Relaxed structures: P4/mmm NbRu(101) on Pm-3m HfIr3(100)

6 cells of NbRu(101) on 5 of HfIr3(100), with [10-1] along [012]; the film is strained by −3.7% and −3.7% in the plane and +4.2% along its normal. The learned potential PET-MAD placed the film on the substrate, for up to three pairs of terminations. DFT then relaxed up to 6 Å on each side of the interface, with the rest of the substrate held and the rest of the film rigid, and the same atoms of each slab alone.

The interface (15 Hf, 45 Ir, 36 Nb and 36 Ru atoms), relaxed in r2SCAN+rVV10:
132
Lattice="3.926 7.852 0 -7.852 3.926 0 0 0 38.4" pbc="T T F"
Ir -1.96 1.959 7.278
Hf -7.851 3.925 7.271
Hf -3.925 3.925 7.271
Hf 0.001 3.925 7.271
Ir -5.886 5.885 7.278
Ir -1.96 5.885 7.278
Ir 1.966 5.885 7.278
Hf -3.925 7.851 7.271
Hf 0.001 7.851 7.271
Ir -1.96 9.811 7.278
Ir 0.003 1.96 9.188
Ir -5.887 3.926 9.188
Ir -1.961 3.926 9.188
Ir -3.923 5.886 9.188
Ir 0.003 5.886 9.188
Ir -5.887 7.852 9.188
Ir -1.961 7.852 9.188
Ir 1.965 7.852 9.188
Ir -3.923 9.812 9.188
Ir 0.003 9.812 9.188
Hf -0.003 0.001 11.2
Ir -1.964 1.963 11.158
Hf -3.929 3.927 11.2
Hf -0.003 3.927 11.2
Ir -5.89 5.889 11.158
Ir -1.964 5.889 11.158
Ir 1.962 5.889 11.158
Hf -3.929 7.853 11.2
Hf -0.003 7.853 11.2
Ir -1.964 9.815 11.158
Ir -0.01 1.97 13.132
Ir -5.898 3.926 13.133
Ir -1.965 3.925 13.127
Ir -3.914 5.879 13.135
Ir 0.004 5.885 13.136
Ir -1.958 7.841 13.133
Ir -5.883 7.85 13.132
Ir 1.955 7.864 13.133
Ir -3.926 9.817 13.126
Ir -0.009 9.818 13.137
Hf -0.006 7.854 15.045
Hf -0.043 0.029 15.067
Hf -3.929 3.9 15.073
Hf 0.003 3.951 15.071
Ir -5.89 5.891 15.09
Ir 2.02 5.882 15.105
Hf -3.881 7.82 15.058
Ir -2.025 9.82 15.116
Ir -1.981 1.99 15.153
Ir -1.945 5.858 15.163
Ir -6.006 3.996 17.007
Ir -5.769 7.79 16.993
Ir 0.004 2.075 17.078
Ir -3.934 5.756 17.09
Ir 0.167 5.922 17.089
Ir -1.936 7.824 17.055
Ir 1.924 7.901 17.055
Ir -3.936 9.809 17.079
Ir -0.128 9.789 17.069
Ir -1.952 3.941 17.185
Nb -0.294 0.416 18.995
Nb -3.675 7.412 19.005
Nb -1.224 5.856 19.142
Nb -2.79 1.905 19.213
Nb 1.505 4.657 19.247
Ru -5.912 5.858 19.203
Nb -5.532 3.106 19.252
Ru -0.632 3.221 19.489
Ru -3.389 4.5 19.453
Ru 1.234 7.136 19.547
Ru -1.281 8.511 19.557
Ru -3.959 9.799 19.72
Ru -1.63 1.261 21.542
Ru -2.372 6.53 21.479
Ru -4.99 7.793 21.526
Ru -4.239 2.599 21.608
Ru -6.855 3.934 21.575
Ru 0.246 5.211 21.57
Nb -4.61 5.252 21.642
Nb 0.63 2.594 21.667
Nb -1.991 3.936 21.708
Nb 2.582 6.532 21.81
Nb -0.029 7.822 21.757
Nb -2.627 9.122 21.808
Nb -3.52 7.435 23.949
Nb -0.224 0.9 23.982
Nb -2.823 2.203 23.982
Nb -5.45 3.519 23.981
Nb 1.727 4.811 23.968
Nb -0.908 6.134 23.956
Ru -0.554 3.52 24.105
Ru -3.18 4.823 24.108
Ru -5.8 6.117 24.09
Ru 1.427 7.478 24.19
Ru -1.181 8.796 24.183
Ru -3.797 10.108 24.188
Ru -1.483 1.66 26.388
Ru -4.1 2.969 26.388
Nb 0.807 2.969 26.388
Ru -6.717 4.278 26.388
Nb -1.81 4.278 26.388
Nb -4.427 5.586 26.388
Ru 0.48 5.586 26.388
Ru -2.137 6.895 26.388
Nb 2.77 6.895 26.388
Ru -4.754 8.204 26.388
Nb 0.153 8.204 26.388
Nb -2.464 9.512 26.388
Nb 0.062 1.456 28.698
Nb -2.555 2.764 28.698
Nb -5.173 4.073 28.698
Nb 2.025 5.381 28.698
Nb -0.592 6.69 28.698
Nb -3.209 7.999 28.698
Ru -0.255 4.096 28.931
Ru -2.872 5.405 28.931
Ru -5.489 6.713 28.931
Ru 1.708 8.022 28.931
Ru -0.909 9.331 28.931
Ru -3.526 10.639 28.931
Ru -1.24 2.126 30.915
Ru -3.858 3.435 30.915
Ru -6.475 4.743 30.915
Ru 0.723 6.052 30.915
Ru -1.895 7.361 30.915
Ru -4.512 8.669 30.915
Nb 1.044 3.426 31.17
Nb -1.573 4.734 31.17
Nb -4.19 6.043 31.17
Nb 3.007 7.352 31.17
Nb 0.39 8.66 31.17
Nb -2.227 9.969 31.17

The strained slab of P4/mmm NbRu(101) alone (36 Nb and 36 Ru atoms), relaxed in r2SCAN+rVV10:
72
Lattice="3.926 7.852 0 -7.852 3.926 0 0 0 25.6" pbc="T T F"
Nb -0.241 0.834 6.818
Nb -2.858 2.142 6.817
Nb -5.475 3.451 6.817
Nb 1.722 4.76 6.818
Nb -0.895 6.068 6.818
Nb -3.512 7.377 6.818
Ru -0.568 3.451 7.109
Ru -3.185 4.76 7.109
Ru -5.803 6.068 7.109
Ru 1.395 7.377 7.109
Ru -1.222 8.685 7.109
Ru -3.84 9.994 7.109
Ru -1.562 1.464 9.119
Ru -4.179 2.773 9.119
Ru -6.797 4.082 9.119
Ru 0.401 5.391 9.119
Ru -2.216 6.699 9.119
Ru -4.834 8.008 9.119
Nb 0.734 2.787 9.309
Nb -1.883 4.095 9.309
Nb -4.5 5.404 9.309
Nb 2.697 6.713 9.308
Nb 0.08 8.021 9.309
Nb -2.537 9.33 9.309
Nb -0.097 1.115 11.562
Nb -2.714 2.424 11.562
Nb -5.331 3.732 11.562
Nb 1.866 5.041 11.562
Nb -0.751 6.35 11.562
Nb -3.368 7.658 11.562
Ru -0.411 3.759 11.736
Ru -3.028 5.067 11.736
Ru -5.645 6.376 11.736
Ru 1.552 7.685 11.736
Ru -1.065 8.994 11.736
Ru -3.682 10.302 11.736
Ru -1.35 1.881 13.971
Ru -3.968 3.189 13.971
Nb 0.94 3.189 13.971
Ru -6.585 4.498 13.971
Nb -1.677 4.498 13.971
Nb -4.295 5.807 13.971
Ru 0.613 5.807 13.971
Ru -2.005 7.115 13.971
Nb 2.903 7.115 13.971
Ru -4.622 8.424 13.971
Nb 0.286 8.424 13.971
Nb -2.332 9.733 13.971
Nb 0.195 1.676 16.281
Nb -2.423 2.985 16.281
Nb -5.04 4.293 16.281
Nb 2.158 5.602 16.281
Nb -0.46 6.91 16.281
Nb -3.077 8.219 16.281
Ru -0.122 4.316 16.515
Ru -2.74 5.625 16.515
Ru -5.357 6.934 16.515
Ru 1.841 8.242 16.515
Ru -0.777 9.551 16.515
Ru -3.394 10.86 16.515
Ru -1.108 2.346 18.498
Ru -3.725 3.655 18.498
Ru -6.342 4.964 18.498
Ru 0.855 6.273 18.498
Ru -1.762 7.581 18.498
Ru -4.379 8.89 18.498
Nb 1.177 3.646 18.753
Nb -1.441 4.955 18.753
Nb -4.058 6.263 18.753
Nb 3.14 7.572 18.753
Nb 0.522 8.881 18.753
Nb -2.095 10.189 18.753

The interface (15 Hf, 45 Ir, 36 Nb and 36 Ru atoms), relaxed in r2SCAN+rVV10:
132
Lattice="3.926 7.852 0 -7.852 3.926 0 0 0 38.4" pbc="T T F"
Ir -3.924 1.965 7.214
Ir 0.002 1.965 7.214
Ir -5.885 3.92 7.214
Ir -1.959 3.92 7.214
Ir -3.924 5.891 7.214
Ir 0.002 5.891 7.214
Ir -5.885 7.846 7.214
Ir -1.959 7.846 7.214
Ir 1.967 7.846 7.214
Ir -3.924 9.817 7.214
Hf 0.002 0.002 9.105
Ir -1.962 1.962 9.062
Hf -3.924 3.928 9.105
Hf 0.002 3.928 9.105
Ir -5.888 5.888 9.062
Ir -1.962 5.888 9.062
Ir 1.964 5.888 9.062
Hf -3.924 7.854 9.105
Hf 0.002 7.854 9.105
Ir -1.962 9.814 9.062
Ir -3.923 1.962 11.049
Ir 0.003 1.962 11.049
Ir -5.888 3.924 11.05
Ir -1.962 3.924 11.05
Ir -3.923 5.888 11.049
Ir 0.003 5.888 11.049
Ir -5.888 7.85 11.05
Ir -1.962 7.85 11.05
Ir 1.964 7.85 11.05
Ir -3.923 9.814 11.049
Ir -1.961 1.961 12.997
Hf -7.851 3.925 13.01
Hf -3.925 3.928 13.011
Hf -0.009 3.926 13.007
Ir -5.894 5.888 12.998
Ir -1.961 5.888 13.001
Ir 1.972 5.887 12.998
Hf -3.913 7.85 13.007
Hf 0.003 7.848 13.011
Ir -1.962 9.814 12.997
Ir -5.887 7.851 14.928
Ir -3.925 1.962 14.979
Ir -0.035 1.987 14.988
Ir -5.924 3.909 15.004
Ir -1.966 3.946 15.003
Ir -3.924 5.876 14.997
Ir 0.002 5.901 14.998
Ir -1.957 7.829 15.002
Ir 2.001 7.867 15.004
Ir -3.887 9.787 14.988
Hf -4.043 3.876 16.824
Hf 0.121 7.9 16.828
Hf 0.012 4.066 16.892
Ir -5.967 5.919 16.887
Ir 2.045 5.856 16.885
Hf -3.933 7.709 16.891
Ir -1.888 2.071 17.011
Hf -7.851 3.925 16.978
Ir -2.036 9.705 17.015
Ir -1.96 5.889 17.075
Nb -0.323 2.435 19.219
Ru -5.887 7.846 19.221
Nb -3.607 9.324 19.23
Nb -2.743 3.849 19.297
Nb -5.528 5.225 19.253
Nb 1.593 6.536 19.254
Nb -1.191 7.91 19.299
Ru -5.132 2.778 19.462
Ru -0.662 5.266 19.489
Ru -3.267 6.49 19.483
Ru 1.204 8.986 19.462
Ru -3.927 11.77 19.738
Nb 0.681 4.548 21.647
Nb -4.615 7.212 21.647
Ru -1.622 3.254 21.681
Ru -4.235 4.581 21.736
Nb -1.968 5.88 21.7
Ru 0.295 7.171 21.742
Ru -2.32 8.49 21.685
Nb -0.01 9.801 21.682
Ru -6.855 5.882 21.769
Ru 2.913 5.87 21.768
Nb 2.578 8.504 21.772
Nb -2.59 11.094 21.773
Ru -0.645 5.234 23.949
Ru -3.272 6.557 23.944
Ru 0.012 0.027 24.006
Ru -2.613 1.345 23.994
Ru -5.21 2.64 24.002
Ru -5.881 7.858 23.958
Nb -0.297 2.657 24.116
Nb -2.916 3.967 24.091
Nb -5.532 5.269 24.107
Nb 1.637 6.567 24.121
Nb -0.974 7.878 24.104
Nb -3.588 9.19 24.128
Nb -1.106 1.058 26.422
Nb -3.724 2.367 26.422
Ru 1.184 2.367 26.422
Nb -6.341 3.675 26.422
Ru -1.434 3.675 26.422
Ru -4.051 4.984 26.422
Nb 0.857 4.984 26.422
Nb -1.761 6.293 26.422
Ru 3.147 6.293 26.422
Nb -4.378 7.601 26.422
Ru 0.529 7.601 26.422
Ru -2.088 8.91 26.422
Nb 0.111 3.471 28.732
Nb -2.506 4.779 28.732
Nb -5.123 6.088 28.732
Nb 2.074 7.397 28.732
Nb -0.543 8.705 28.732
Nb -3.16 10.014 28.732
Ru -2.168 2.185 28.965
Ru -4.786 3.494 28.965
Ru -7.403 4.803 28.965
Ru -0.205 6.111 28.965
Ru -2.823 7.42 28.965
Ru -5.44 8.729 28.965
Ru -1.191 4.141 30.949
Ru -3.808 5.45 30.949
Ru -6.426 6.759 30.949
Ru 0.772 8.067 30.949
Ru -1.845 9.376 30.949
Ru -4.463 10.685 30.949
Nb -0.87 1.515 31.204
Nb -3.487 2.824 31.204
Nb -6.104 4.132 31.204
Nb 1.093 5.441 31.204
Nb -1.524 6.75 31.204
Nb -4.141 8.058 31.204
